Relaxed surfaces of GaSbO4 (P21/c)

Miller indices refer to the conventional cell with roughly a = 5.5 Å, b = 4.6 Å, c = 5.5 Å, beta = 113.2°. A slab's termination, or an adsorbate's site, needn't be the most stable one. Unless it was free, the lattice is the bulk crystal's, which may come from another functional.

A (11-1) slab (8 Ga, 32 O and 8 Sb atoms), relaxed in r2SCAN+rVV10:
48
Lattice="6.0568 0 0 2.9903 6.5218 0 0 0 26.6175" pbc="T T F"
O 1.528 3.25 7.022
O 4.54 3.241 7.094
Ga 6.089 3.258 8.136
Sb 3.006 3.252 8.215
O 3.038 1.217 8.338
O 6.078 1.198 8.281
O 3.049 5.292 8.296
O 6.051 5.317 8.259
Sb 7.564 6.508 8.533
Ga 4.534 6.521 8.642
O 1.546 3.274 9.6
O 4.545 3.268 9.615
O 4.53 6.505 10.511
O 7.575 6.496 10.458
Ga 1.539 3.249 11.535
O 3.064 1.988 11.649
O 6.088 1.962 11.646
Sb 4.563 3.255 11.561
O 3.038 4.54 11.687
O 6.068 4.513 11.665
Sb 3.029 6.509 11.795
Ga 6.063 6.519 11.793
O 1.566 0.004 13.034
O 4.585 0.002 13.003
O 1.548 3.238 13.614
O 4.567 3.235 13.583
Ga 3.06 3.243 14.825
Sb 6.094 3.252 14.822
O 6.085 5.222 14.931
O 3.069 1.252 14.969
O 6.101 1.278 14.972
O 3.055 5.249 14.952
Sb 4.56 6.507 15.057
Ga 7.585 6.513 15.082
O 4.593 3.256 16.106
O 1.548 3.265 16.16
O 4.578 6.493 17.003
O 7.577 6.488 17.017
Ga 4.589 3.241 17.976
Sb 1.559 3.254 18.085
O 3.095 2.023 18.28
O 6.111 2.042 18.336
O 6.075 4.469 18.321
O 3.072 4.445 18.358
Sb 6.117 6.51 18.403
Ga 3.034 6.503 18.482
O 4.583 6.521 19.523
O 7.595 6.511 19.595

A (10-1) slab (6 Ga, 24 O and 6 Sb atoms), relaxed in r2SCAN+rVV10:
36
Lattice="4.6086 0 0 0 6.0568 0 0 0 27.6003" pbc="T T F"
O 3.055 3.013 7.019
O 2.967 6.054 7.032
Sb 2.368 1.529 8.012
Ga 2.489 4.505 8.029
O 1.296 2.988 8.825
O 1.301 6.031 8.834
O 3.656 1.475 9.489
O 3.702 4.518 9.501
Ga 0.031 2.981 10.336
Sb 0.042 6.023 10.337
O 0.94 1.467 11.207
O 0.965 4.491 11.208
O 3.244 2.983 11.778
O 3.272 6.008 11.768
Ga 2.344 1.457 12.647
Sb 2.341 4.485 12.644
O 1.417 2.962 13.529
O 1.439 5.986 13.512
O 3.743 1.452 14.088
O 3.722 4.476 14.071
Sb 0.037 2.953 14.957
Ga 0.04 5.981 14.953
O 0.967 1.43 15.832
O 0.94 4.455 15.822
O 3.269 2.947 16.392
O 3.244 5.971 16.393
Sb 2.347 1.414 17.264
Ga 2.335 4.457 17.264
O 1.398 2.92 18.099
O 1.352 5.962 18.111
O 3.605 1.407 18.767
O 3.6 4.45 18.775
Ga 0.185 2.933 19.571
Sb 0.063 5.908 19.588
O 0.663 1.384 20.568
O 0.751 4.425 20.581

A (001) slab (6 Ga, 24 O and 6 Sb atoms), relaxed in r2SCAN+rVV10:
36
Lattice="4.6086 0 0 0 5.4987 0 0 0 28.5533" pbc="T T F"
O 1.473 1.057 7.131
O 0.861 3.814 7.096
Sb 2.145 4.978 7.933
Ga 0.272 2.31 7.99
O 3.727 0.66 8.624
O 3.195 3.429 8.625
O 0.903 2.137 9.763
O 1.407 4.902 9.752
Sb 4.559 0.557 10.441
Ga 2.333 3.325 10.477
O 3.193 1.737 11.235
O 3.711 4.489 11.239
O 0.866 0.499 12.225
O 1.415 3.238 12.241
Sb 2.271 1.662 13.007
Ga 4.604 4.417 13.01
O 3.161 0.096 13.772
O 3.688 2.833 13.771
O 1.383 1.591 14.783
O 0.857 4.327 14.782
Ga 2.299 0.007 15.543
Sb 4.575 2.762 15.547
O 3.72 1.186 16.313
O 3.17 3.924 16.328
O 0.888 2.687 17.318
O 1.407 5.433 17.315
Ga 0.028 1.099 18.076
Sb 2.254 3.867 18.112
O 3.207 2.287 18.791
O 3.712 5.02 18.801
O 0.89 0.995 19.929
O 1.423 3.763 19.929
Ga 2.577 2.113 20.563
Sb 4.449 4.944 20.621
O 3.777 3.367 21.423
O 3.165 0.609 21.457

A (11-1) slab (12 Ga, 48 O and 12 Sb atoms), relaxed in r2SCAN+rVV10 with the first 24 atoms held:
72
Lattice="6.0568 0 0 2.9903 6.5218 0 0 0 33.1393" pbc="T T F"
O 1.539 3.237 13.687
O 4.57 3.233 13.662
Ga 3.066 3.248 14.939
Sb 6.095 3.248 14.939
O 6.086 5.232 14.922
O 3.06 5.257 14.926
Sb 4.562 6.509 14.939
Ga 7.59 6.509 14.939
O 3.073 1.24 14.952
O 6.104 1.265 14.956
O 1.562 3.263 16.217
O 4.593 3.26 16.192
O 4.57 6.49 16.923
O 7.596 6.493 16.947
O 3.096 1.967 18.183
O 6.127 1.991 18.187
Sb 1.571 3.244 18.2
Ga 4.6 3.244 18.2
O 3.073 4.497 18.213
O 6.104 4.522 18.217
Ga 3.066 6.505 18.2
Sb 6.095 6.505 18.2
O 4.593 6.517 19.453
O 7.619 6.52 19.478
O 1.529 3.247 7.071
O 4.535 3.24 7.145
Ga 6.088 3.258 8.181
O 6.048 5.316 8.24
O 3.033 1.214 8.334
O 6.076 1.197 8.269
Sb 3.003 3.251 8.272
O 3.044 5.293 8.289
Sb 7.56 6.509 8.498
Ga 4.531 6.518 8.605
O 1.542 3.277 9.651
O 4.541 3.267 9.672
O 7.568 6.493 10.426
O 4.53 6.502 10.473
Ga 1.535 3.25 11.615
Sb 4.561 3.252 11.634
O 3.061 1.984 11.68
O 6.087 1.957 11.663
O 3.035 4.543 11.714
O 6.065 4.516 11.693
Sb 3.025 6.509 11.739
Ga 6.062 6.516 11.742
O 1.566 0.007 12.969
O 4.585 0.003 12.956
O 1.576 3.224 20.171
O 4.614 3.229 20.184
Sb 3.108 3.244 21.4
Ga 6.128 3.237 21.398
O 3.097 5.21 21.426
O 6.125 5.237 21.446
O 6.139 1.248 21.46
O 3.112 1.275 21.476
Ga 4.598 6.503 21.525
Sb 7.629 6.501 21.505
O 1.603 3.251 22.666
O 4.622 3.26 22.713
O 4.591 6.476 23.488
O 7.649 6.486 23.468
Ga 1.602 3.236 24.534
Sb 4.63 3.244 24.641
O 6.166 2.017 24.805
O 3.124 2.034 24.87
O 6.142 4.437 24.899
O 3.089 4.46 24.85
Sb 3.13 6.502 24.868
Ga 6.102 6.495 24.958
O 7.654 6.514 25.994
O 4.604 6.506 26.068
